Relaxed structures from a DFT study of an In dangling bond (backed by two P and one O) near the interface of Al2O3 on In-terminated InP(001)

They can include metastable forms and reference structures, such as a clean host or a free molecule. Learned potentials proposed many of the starting structures, and made any amorphous part.

A periodic cell (Al58HIn56O98P48, charge -1), relaxed in r2SCAN:
261
Lattice="11.8136 0 0 0 11.8136 0 0.3338 0.4991 31.6408" pbc="T T T"
In 6.455 5.713 0.001
In 0.513 0.133 0.074
In 8.986 3.045 0.135
O 7.885 10.845 0.108
In 2.763 3.302 0.217
In 11.503 6.294 0.162
In 6.06 0.044 0.421
In 8.923 9.23 0.903
In 2.942 9.084 1.005
P 4.515 4.76 1.537
P 7.409 1.782 1.692
P 10.283 4.644 1.686
P 1.544 1.718 1.82
P 1.354 7.408 1.837
P 7.311 7.49 1.759
P 10.644 10.783 1.851
P 4.551 10.645 2.038
In 5.893 3.284 3.135
In 8.964 0.312 3.195
In 11.82 3.203 3.182
In 3.062 6.073 3.215
In 8.846 6.097 3.245
In 0.045 9.114 3.309
In 2.974 0.337 3.388
In 5.979 8.995 3.366
P 4.541 1.79 4.736
P 10.365 1.781 4.739
P 1.543 4.625 4.681
P 7.376 4.649 4.729
P 10.359 7.587 4.704
P 7.504 10.578 4.676
P 4.419 7.589 4.772
P 1.549 10.564 4.785
In 6.003 0.236 6.168
In 11.841 0.258 6.192
In 3.005 3.196 6.219
In 8.88 3.214 6.222
In 0.071 6.131 6.163
In 5.942 6.135 6.229
In 8.928 9.095 6.2
In 3.004 9.106 6.269
P 1.524 1.713 7.674
P 7.438 1.71 7.688
P 4.468 4.667 7.699
P 10.391 4.683 7.661
P 1.51 7.61 7.682
P 7.428 7.636 7.67
P 4.511 10.599 7.672
P 10.387 10.579 7.673
In 8.921 6.164 9.147
In 3.01 0.243 9.159
In 8.921 0.239 9.168
In 5.959 3.194 9.168
In 11.855 3.194 9.153
In 2.994 6.146 9.167
In 5.961 9.112 9.168
In 11.852 9.097 9.159
P 4.479 1.726 10.629
P 10.401 1.71 10.639
P 1.496 4.691 10.623
P 7.445 4.688 10.617
P 4.49 7.608 10.623
P 10.393 7.616 10.638
P 1.509 10.585 10.616
P 7.438 10.584 10.633
In 5.992 0.283 12.116
In 2.985 3.217 12.081
In 8.932 3.221 12.102
In 5.98 6.154 12.137
In 2.966 9.067 12.06
In 8.909 9.095 12.106
In 11.861 0.228 12.157
In 11.849 6.14 12.158
P 4.464 10.552 13.458
P 1.509 1.782 13.569
P 7.462 1.781 13.577
P 10.396 4.649 13.635
P 4.472 4.661 13.56
P 1.512 7.643 13.611
P 7.489 7.605 13.609
P 10.341 10.563 13.601
In 3.037 0.254 14.907
In 2.998 6.12 15.04
In 5.987 9.177 14.958
In 8.947 0.338 15.099
In 5.97 3.235 15.095
In 11.765 9.05 15.105
In 11.822 3.155 15.184
In 8.91 6.074 15.163
P 4.647 1.486 16.431
P 4.598 7.591 16.424
P 1.407 10.748 16.362
P 7.277 10.777 16.446
P 1.557 4.692 16.573
P 10.353 1.725 16.693
P 7.469 4.582 16.657
P 10.478 7.46 16.705
In 2.947 9.107 17.429
In 8.795 9.117 17.523
In 3.028 2.919 17.642
In 6.323 6.415 17.924
In 0.252 0.464 18.129
In 0.42 6.143 18.432
O 1.47 7.923 18.351
In 6.055 0.376 18.455
In 9.03 3.237 18.59
O 7.273 8.099 18.584
O 1.491 2.009 18.776
O 7.763 1.337 19.174
O 4.413 3.284 19.154
O 2.653 10.116 19.301
O 8.599 10.203 19.361
O 3.338 5.954 19.662
Al 1.287 8.976 19.732
O 4.287 0.653 19.759
O 5.593 10.203 19.824
O 0.662 4.573 19.902
Al 7.102 9.272 19.909
Al 4.57 4.797 19.98
O 6.035 5.811 19.951
O 11.396 9.324 20
O 11.499 11.772 20.078
Al 1.085 2.895 20.228
Al 10.067 10.635 20.314
Al 3.95 10.813 20.308
O 11.676 6.921 20.627
Al 4.335 2.201 20.735
Al 7.913 1.373 20.953
O 11.378 2.445 21.02
O 6.202 2.147 21.144
Al 3.038 6.774 21.131
O 2.218 8.294 21.094
O 2.554 2.903 21.225
O 9.492 0.424 21.351
Al 0.394 5.471 21.384
O 7.124 8.209 21.382
Al 6.155 6.692 21.519
Al 10.927 8.318 21.497
O 4.71 3.999 21.579
O 9.537 9.535 21.618
O 8.485 3.029 21.723
Al 11.338 0.76 21.773
O 3.139 10.617 21.984
Al 10.214 3.229 22.143
Al 6.645 3.652 22.123
O 2.061 5.62 22.132
O 4.491 6.882 22.133
O 7.258 11.928 22.162
O 4.222 1.152 22.35
O 10.876 4.863 22.4
O 1.194 0.875 22.548
O 6.869 5.421 22.55
Al 3.022 4.046 22.579
O 9.817 7.368 22.638
Al 2.119 9.225 22.616
Al 8.427 8.553 22.677
O 0.299 9.031 22.685
Al 5.901 1.055 22.806
Al 8.91 11.5 23.015
Al 2.809 12.1 22.994
O 10.807 11.456 23.228
O 10.925 2.299 23.474
O 6.433 2.666 23.584
Al 10.193 5.995 23.641
O 1.568 3.693 23.765
O 2.841 8.076 23.786
O 4.099 4.717 23.87
O 8.5 9.965 23.868
Al 0.974 2.012 23.951
Al 3.775 6.535 23.958
O 7.562 7.69 24.028
Al 11.73 10.202 23.98
O 8.761 1.095 24.169
Al 7.165 6.001 24.244
O 1.745 10.31 24.24
O 2.736 1.19 24.548
O 8.874 5.176 24.451
O 6.078 0.421 24.592
O 11.664 6.333 24.597
Al 7.257 1.725 24.803
Al 1.13 5.074 24.862
O 5.267 6.825 24.853
Al 10.231 1.622 25.102
Al 2.358 8.949 25.249
Al 8.131 8.939 25.291
O 12.017 1.408 25.422
Al 4.984 4.517 25.38
O 6.721 4.747 25.423
O 2.563 5.927 25.386
O 10.953 9.545 25.417
O 6.318 9.553 25.585
O 9.4 7.576 25.764
Al 8.45 4.116 25.901
Al 11.318 7.742 25.871
O 10.144 3.3 25.995
Al 5.369 8.147 26.041
Al 3.649 1.361 26.056
O 4.564 2.932 26.131
Al 6.039 11.228 26.055
O 7.755 2.485 26.256
O 1.202 8.292 26.385
O 3.69 8.725 26.366
O 9.688 0.452 26.5
O 0.996 4.256 26.452
O 4.526 11.784 26.752
O 8.548 9.711 26.901
Al 10.228 10.504 26.883
Al 0.721 0.951 26.998
O 4.463 5.298 27.005
Al 2.581 5.063 27.136
Al 11.371 3.567 27.243
O 11.057 6.513 27.2
Al 9.292 6.628 27.242
O 6.524 7.441 27.244
O 12.034 11.15 27.24
O 2.36 1.415 27.312
O 8.603 5.036 27.444
O 6.899 12.066 27.41
Al 8.383 1.277 27.595
Al 2.563 8.06 27.747
Al 4.78 3.619 27.89
O 11.515 1.973 28.053
O 1.895 6.398 28.11
Al 5.52 6.306 28.259
Al 7.626 8.847 28.254
O 3.04 3.77 28.372
O 10.78 9.411 28.421
O 4.12 7.519 28.547
Al 5.355 12.136 28.53
O 4.861 2.048 28.624
O 6.123 4.607 28.647
Al 12.054 6.112 28.558
O 6.056 9.674 28.626
O 8.812 7.462 28.664
O 8.529 2.665 28.77
O 11.64 4.41 28.824
Al 0.385 10.343 28.772
Al 3.042 1.898 28.939
Al 7.852 4.245 28.91
O 1.975 9.499 28.859
O 9.193 12.114 29.043
O 3.66 11.924 29.342
Al 10.648 1.2 29.423
Al 5.145 8.536 29.567
Al 9.986 8.388 29.678
O 11.446 7.095 29.806
O 8.447 9.531 29.768
O 6.101 7.079 29.922
O 11.782 11.69 29.901
Al 2.997 10.481 29.974
Al 8.023 11.2 29.995
O 6.422 12.013 30.016
O 1.727 2.138 30.151
Al 0.556 3.48 30.173
O 8.11 4.833 30.61
O 10.903 2.466 30.728
O 4.15 9.353 30.717
H 4.288 2.976 30.879
O 1.275 4.731 31.188
O 10.367 8.443 31.428
O 2.099 10.823 31.438

A periodic cell (Al58HIn56O98P48, charge -1), relaxed in r2SCAN:
261
Lattice="11.8136 0 0 0 11.8136 0 0.3338 0.4991 31.6408" pbc="T T T"
In 6.46 5.72 0
In 0.513 0.14 0.074
In 8.988 3.051 0.134
O 7.888 10.854 0.109
In 2.767 3.309 0.213
In 11.508 6.298 0.161
In 6.062 0.05 0.421
In 8.925 9.235 0.902
In 2.942 9.089 1.006
P 4.521 4.762 1.531
P 7.413 1.786 1.689
P 10.287 4.648 1.681
P 1.55 1.724 1.814
P 1.358 7.41 1.834
P 7.315 7.494 1.753
P 10.648 10.786 1.848
P 4.554 10.648 2.034
In 5.897 3.286 3.13
In 8.967 0.314 3.189
In 11.824 3.205 3.175
In 3.067 6.074 3.208
In 8.85 6.1 3.238
In 0.048 9.115 3.303
In 2.976 0.34 3.381
In 5.982 8.996 3.359
P 4.546 1.789 4.727
P 10.372 1.781 4.728
P 1.55 4.624 4.67
P 7.383 4.65 4.719
P 10.364 7.586 4.696
P 7.51 10.575 4.665
P 4.425 7.588 4.763
P 1.554 10.565 4.775
In 6.005 0.23 6.154
In 11.846 0.256 6.181
In 3.01 3.194 6.209
In 8.889 3.214 6.209
In 0.077 6.128 6.151
In 5.946 6.132 6.218
In 8.931 9.092 6.191
In 3.01 9.105 6.257
P 1.531 1.708 7.661
P 7.442 1.708 7.662
P 4.474 4.664 7.686
P 10.404 4.676 7.65
P 1.519 7.605 7.664
P 7.435 7.629 7.657
P 4.519 10.591 7.661
P 10.393 10.576 7.659
In 3.018 0.239 9.143
In 8.92 0.24 9.142
In 5.967 3.184 9.146
In 11.868 3.188 9.146
In 8.928 6.153 9.13
In 11.859 9.089 9.138
In 2.998 6.142 9.152
In 5.966 9.098 9.157
P 4.489 1.721 10.609
P 10.396 1.708 10.615
P 1.513 4.684 10.616
P 7.457 4.67 10.595
P 4.5 7.589 10.614
P 10.406 7.604 10.614
P 1.521 10.572 10.593
P 7.44 10.585 10.604
In 2.98 9.06 12.044
In 11.862 0.22 12.11
In 5.996 0.277 12.097
In 3.013 3.216 12.07
In 8.933 3.21 12.094
In 5.989 6.122 12.118
In 11.854 6.128 12.143
In 8.904 9.08 12.056
P 4.465 10.55 13.443
P 1.492 1.788 13.512
P 7.48 1.752 13.566
P 4.521 4.619 13.581
P 10.383 4.658 13.632
P 1.528 7.624 13.589
P 7.495 7.598 13.556
P 10.376 10.512 13.552
In 2.986 0.249 14.858
In 6.003 9.153 14.921
In 8.982 0.257 15.035
In 3.032 6.115 15.012
In 11.846 3.174 15.146
In 11.781 9.014 15.098
In 6.014 3.176 15.156
In 8.924 6.135 15.158
P 1.387 10.747 16.343
P 4.591 1.425 16.409
P 4.577 7.627 16.411
P 7.306 10.716 16.42
P 1.595 4.681 16.549
P 10.496 1.613 16.642
P 7.45 4.714 16.67
P 10.525 7.443 16.728
In 2.932 9.143 17.408
In 8.104 2.229 17.457
In 8.825 9.087 17.548
In 3.032 2.894 17.633
In 6.28 6.51 17.928
In 0.34 0.409 18.195
In 0.528 6.135 18.403
O 1.495 7.942 18.363
In 5.948 12.068 18.435
O 7.283 8.133 18.629
O 1.504 2.019 18.798
O 4.411 3.297 19.146
O 7.705 1.117 19.252
O 2.621 10.152 19.302
O 8.622 10.205 19.374
O 3.3 5.958 19.667
Al 1.279 8.981 19.745
O 4.25 0.66 19.777
O 5.574 10.219 19.817
O 0.626 4.589 19.895
O 6.003 5.856 19.948
Al 7.114 9.31 19.933
Al 4.556 4.816 19.97
O 11.389 9.34 20
O 11.516 11.783 20.13
Al 1.076 2.915 20.234
Al 10.073 10.657 20.336
Al 3.914 10.824 20.327
Al 4.336 2.22 20.733
O 11.71 6.96 20.65
Al 7.915 1.381 20.984
O 11.366 2.467 21.013
O 6.204 2.166 21.143
Al 3.03 6.791 21.138
O 2.238 8.325 21.103
O 2.547 2.931 21.228
O 9.497 0.444 21.382
Al 0.391 5.492 21.385
O 7.113 8.244 21.404
Al 6.146 6.72 21.522
Al 10.93 8.34 21.509
O 4.709 4.019 21.57
O 9.543 9.562 21.644
O 8.492 3.062 21.672
Al 11.332 0.794 21.811
O 3.139 10.639 22.003
Al 10.211 3.247 22.137
Al 6.646 3.674 22.11
O 2.055 5.634 22.136
O 4.483 6.899 22.139
O 7.256 11.944 22.189
O 4.22 1.183 22.358
O 10.87 4.881 22.395
O 6.869 5.443 22.542
O 1.198 0.9 22.561
Al 3.022 4.065 22.58
O 9.815 7.384 22.64
Al 2.119 9.245 22.631
Al 8.427 8.573 22.692
O 0.302 9.059 22.693
Al 5.898 1.08 22.814
Al 8.911 11.514 23.038
Al 2.812 12.128 23.003
O 10.807 11.481 23.268
O 10.924 2.304 23.462
O 6.449 2.691 23.578
Al 10.194 6.011 23.643
O 1.568 3.713 23.77
O 2.839 8.092 23.796
O 4.101 4.732 23.869
O 8.499 9.98 23.887
Al 0.984 2.033 23.964
Al 3.773 6.551 23.964
O 7.564 7.703 24.038
Al 11.733 10.219 23.998
O 8.756 1.121 24.177
Al 7.169 6.013 24.24
O 1.746 10.325 24.257
O 8.876 5.186 24.445
O 6.067 0.452 24.602
O 2.739 1.21 24.558
O 11.665 6.347 24.599
Al 7.252 1.75 24.811
Al 1.132 5.09 24.869
O 5.266 6.838 24.857
Al 10.233 1.631 25.102
Al 8.13 8.948 25.304
Al 2.359 8.963 25.261
O 12.02 1.434 25.428
Al 4.986 4.537 25.382
O 6.724 4.763 25.422
O 2.566 5.94 25.391
O 10.954 9.552 25.427
O 6.317 9.568 25.59
O 9.401 7.584 25.77
Al 8.453 4.13 25.901
Al 11.32 7.752 25.878
O 10.146 3.313 25.991
Al 5.371 8.16 26.046
Al 3.656 1.377 26.064
O 4.571 2.949 26.131
Al 6.039 11.243 26.057
O 7.753 2.504 26.266
O 1.204 8.301 26.394
O 3.693 8.738 26.374
O 9.69 0.462 26.499
O 0.998 4.27 26.456
O 4.526 11.795 26.758
O 8.549 9.721 26.91
Al 10.229 10.514 26.889
Al 0.725 0.966 27.002
O 4.467 5.311 27.009
Al 2.585 5.074 27.141
Al 11.371 3.578 27.243
O 11.06 6.521 27.203
Al 9.296 6.637 27.247
O 6.529 7.453 27.245
O 12.038 11.163 27.24
O 2.363 1.429 27.317
O 8.607 5.045 27.445
O 6.902 12.079 27.409
Al 8.386 1.287 27.596
Al 2.567 8.069 27.755
Al 4.786 3.63 27.89
O 11.514 1.985 28.054
O 1.899 6.408 28.115
Al 5.526 6.317 28.262
Al 7.63 8.855 28.262
O 3.046 3.782 28.374
O 10.784 9.423 28.424
Al 5.358 12.147 28.533
O 4.866 2.059 28.622
O 6.129 4.618 28.647
Al 12.059 6.121 28.561
O 4.125 7.529 28.551
O 6.061 9.684 28.631
O 8.817 7.47 28.669
O 8.539 2.673 28.774
O 11.64 4.42 28.825
Al 0.39 10.355 28.772
Al 3.048 1.91 28.944
Al 7.858 4.252 28.911
O 1.979 9.511 28.86
O 9.196 12.121 29.041
O 3.664 11.937 29.348
Al 10.648 1.211 29.423
Al 5.149 8.546 29.571
Al 9.992 8.398 29.681
O 11.454 7.108 29.805
O 8.453 9.54 29.773
O 6.108 7.09 29.922
O 11.785 11.701 29.9
Al 3.002 10.492 29.977
Al 8.027 11.209 29.997
O 6.428 12.023 30.015
O 1.728 2.148 30.15
Al 0.557 3.489 30.175
O 8.115 4.842 30.609
O 10.905 2.474 30.73
O 4.153 9.364 30.718
H 4.288 2.982 30.869
O 1.279 4.74 31.185
O 10.371 8.448 31.431
O 2.1 10.83 31.439

A periodic cell (Al58HIn56O98P48, net moment 1 μB), relaxed in r2SCAN:
261
Lattice="11.8136 0 0 0 11.8136 0 0.3338 0.4991 31.6408" pbc="T T T"
In 0.512 0.139 0.069
In 8.989 3.054 0.138
O 7.898 10.857 0.104
In 2.764 3.313 0.211
In 11.505 6.303 0.16
In 6.068 0.047 0.419
In 8.93 9.239 0.905
In 2.943 9.089 1.002
P 4.523 4.761 1.534
P 7.416 1.785 1.693
P 10.29 4.65 1.685
P 1.552 1.722 1.814
P 1.36 7.41 1.836
P 7.319 7.494 1.755
P 10.653 10.788 1.853
P 4.557 10.646 2.033
In 5.901 3.286 3.131
In 8.972 0.316 3.192
In 11.829 3.206 3.175
In 3.071 6.076 3.207
In 8.853 6.1 3.24
In 0.053 9.116 3.304
In 2.982 0.34 3.379
In 5.985 8.996 3.359
P 4.55 1.789 4.733
P 10.377 1.783 4.736
P 1.554 4.626 4.676
P 7.388 4.649 4.727
P 10.369 7.587 4.702
P 7.513 10.577 4.672
P 4.429 7.589 4.77
P 1.56 10.566 4.781
In 6.012 0.234 6.157
In 11.852 0.258 6.182
In 3.015 3.196 6.209
In 8.894 3.214 6.213
In 0.084 6.131 6.152
In 5.953 6.134 6.219
In 8.937 9.095 6.191
In 3.015 9.107 6.26
P 1.538 1.711 7.671
P 7.449 1.707 7.681
P 4.481 4.665 7.694
P 10.41 4.679 7.659
P 1.525 7.608 7.678
P 7.441 7.632 7.666
P 4.526 10.595 7.671
P 10.4 10.576 7.668
In 3.025 0.242 9.145
In 11.874 3.191 9.145
In 8.937 6.158 9.13
In 11.865 9.093 9.144
In 8.932 0.236 9.151
In 5.972 3.189 9.15
In 3.009 6.144 9.155
In 5.974 9.103 9.158
P 4.495 1.723 10.625
P 10.412 1.707 10.631
P 1.521 4.687 10.626
P 7.463 4.679 10.607
P 4.508 7.597 10.626
P 10.411 7.607 10.631
P 1.527 10.578 10.609
P 7.455 10.577 10.626
In 2.984 9.062 12.048
In 11.878 0.226 12.125
In 6.005 0.274 12.095
In 3.012 3.215 12.072
In 8.945 3.215 12.085
In 6.004 6.139 12.119
In 11.87 6.136 12.144
In 8.916 9.074 12.08
P 4.482 10.546 13.453
P 1.515 1.785 13.552
P 7.488 1.763 13.571
P 4.511 4.647 13.576
P 10.401 4.65 13.634
P 1.533 7.634 13.608
P 7.507 7.591 13.605
P 10.383 10.522 13.574
In 3.037 0.251 14.874
In 6.009 9.166 14.941
In 8.968 0.256 15.027
In 3.028 6.122 15.028
In 5.979 3.187 15.093
In 11.785 9.018 15.112
In 11.863 3.189 15.151
In 8.968 6.117 15.162
P 1.421 10.748 16.345
P 4.633 1.456 16.433
P 4.599 7.616 16.425
P 7.307 10.745 16.445
P 10.527 1.567 16.643
P 1.594 4.689 16.567
P 7.433 4.673 16.66
P 10.519 7.45 16.747
In 2.956 9.137 17.434
In 8.324 2.406 17.573
In 3.04 2.91 17.646
In 8.831 9.109 17.563
In 6.277 6.492 17.967
In 0.402 0.359 18.237
In 0.534 6.143 18.434
O 1.492 7.954 18.356
In 5.944 12.059 18.446
O 7.291 8.129 18.624
O 1.504 2.022 18.791
O 7.69 1.223 19.187
O 4.416 3.304 19.151
O 2.603 10.169 19.305
O 8.596 10.239 19.374
O 3.3 5.966 19.667
Al 1.266 8.984 19.746
O 4.25 0.662 19.767
O 5.566 10.221 19.804
O 0.624 4.585 19.898
Al 7.108 9.307 19.935
Al 4.546 4.816 19.988
O 6.006 5.843 19.963
O 11.368 9.335 19.974
O 11.524 11.775 20.146
Al 1.073 2.911 20.236
Al 10.065 10.664 20.34
Al 3.906 10.829 20.334
O 11.712 6.956 20.632
Al 4.332 2.221 20.74
Al 7.909 1.396 20.965
O 11.354 2.467 20.995
O 6.202 2.167 21.126
Al 3.024 6.793 21.144
O 2.234 8.329 21.094
O 2.546 2.929 21.224
O 9.483 0.448 21.351
Al 0.385 5.491 21.391
O 7.102 8.243 21.398
Al 6.14 6.719 21.539
Al 10.918 8.335 21.496
O 8.488 3.066 21.647
O 4.703 4.012 21.578
O 9.528 9.552 21.625
Al 11.324 0.806 21.826
O 3.136 10.636 22
Al 10.205 3.25 22.13
Al 6.635 3.673 22.111
O 2.049 5.632 22.132
O 4.477 6.896 22.139
O 7.247 11.938 22.15
O 4.22 1.17 22.347
O 10.861 4.883 22.393
O 6.861 5.438 22.545
O 1.197 0.901 22.556
Al 3.011 4.064 22.589
O 9.81 7.379 22.625
Al 2.11 9.243 22.629
Al 8.421 8.567 22.687
O 0.292 9.059 22.671
Al 5.896 1.065 22.812
Al 8.897 11.512 23.023
Al 2.807 12.123 23.005
O 10.792 11.468 23.24
O 10.919 2.283 23.437
O 6.446 2.676 23.566
Al 10.182 6.015 23.646
O 1.555 3.713 23.765
O 2.828 8.089 23.79
O 4.093 4.729 23.873
O 8.489 9.978 23.872
Al 0.988 2.028 23.966
Al 3.763 6.548 23.979
O 7.56 7.697 24.026
Al 11.72 10.214 23.985
O 8.749 1.12 24.154
Al 7.154 6.012 24.247
O 1.735 10.323 24.242
O 8.865 5.182 24.44
O 6.073 0.435 24.586
O 2.735 1.214 24.552
O 11.659 6.348 24.592
Al 7.248 1.741 24.807
Al 1.122 5.091 24.872
O 5.265 6.839 24.853
Al 10.223 1.626 25.096
Al 8.123 8.946 25.298
Al 2.35 8.963 25.258
O 12.01 1.422 25.417
Al 4.979 4.523 25.385
O 6.716 4.752 25.418
O 2.558 5.942 25.387
O 10.944 9.55 25.415
O 6.313 9.561 25.58
O 9.395 7.578 25.759
Al 8.449 4.125 25.897
Al 11.314 7.753 25.877
O 10.146 3.311 25.974
Al 5.364 8.159 26.05
Al 3.647 1.371 26.067
O 4.568 2.937 26.128
Al 6.033 11.235 26.052
O 7.754 2.497 26.256
O 1.196 8.302 26.388
O 3.685 8.736 26.366
O 9.679 0.457 26.483
O 0.993 4.264 26.453
O 4.519 11.787 26.745
O 8.543 9.716 26.902
Al 10.222 10.512 26.885
Al 0.713 0.961 26.998
O 4.46 5.303 27.003
Al 2.579 5.068 27.144
Al 11.362 3.577 27.24
O 11.055 6.517 27.197
Al 9.29 6.634 27.242
O 6.527 7.446 27.239
O 12.027 11.159 27.234
O 2.352 1.422 27.312
O 8.605 5.039 27.439
O 6.894 12.076 27.4
Al 8.381 1.28 27.591
Al 2.56 8.067 27.752
Al 4.782 3.623 27.892
O 11.501 1.981 28.044
O 1.891 6.406 28.111
Al 5.523 6.312 28.259
Al 7.623 8.852 28.258
O 3.04 3.775 28.37
O 10.777 9.418 28.417
O 4.122 7.524 28.54
Al 5.354 12.137 28.532
O 4.859 2.049 28.618
O 6.126 4.612 28.642
Al 12.051 6.118 28.559
O 6.05 9.68 28.617
O 8.811 7.467 28.663
O 8.537 2.667 28.765
O 11.637 4.416 28.821
Al 0.38 10.352 28.769
Al 3.041 1.902 28.941
Al 7.856 4.247 28.909
O 1.971 9.507 28.856
O 9.194 12.113 29.027
O 3.658 11.928 29.34
Al 10.64 1.211 29.421
Al 5.143 8.543 29.564
Al 9.985 8.395 29.678
O 11.442 7.102 29.804
O 8.444 9.536 29.767
O 6.103 7.087 29.918
O 11.778 11.7 29.895
Al 2.994 10.487 29.973
Al 8.028 11.206 29.994
O 6.427 12.016 30.013
O 1.721 2.144 30.146
Al 0.553 3.487 30.174
O 8.113 4.837 30.607
O 10.9 2.474 30.727
O 4.147 9.358 30.713
H 4.283 2.997 30.859
O 1.274 4.739 31.184
O 10.371 8.454 31.426
O 2.097 10.828 31.437
In 6.793 6.219 31.637
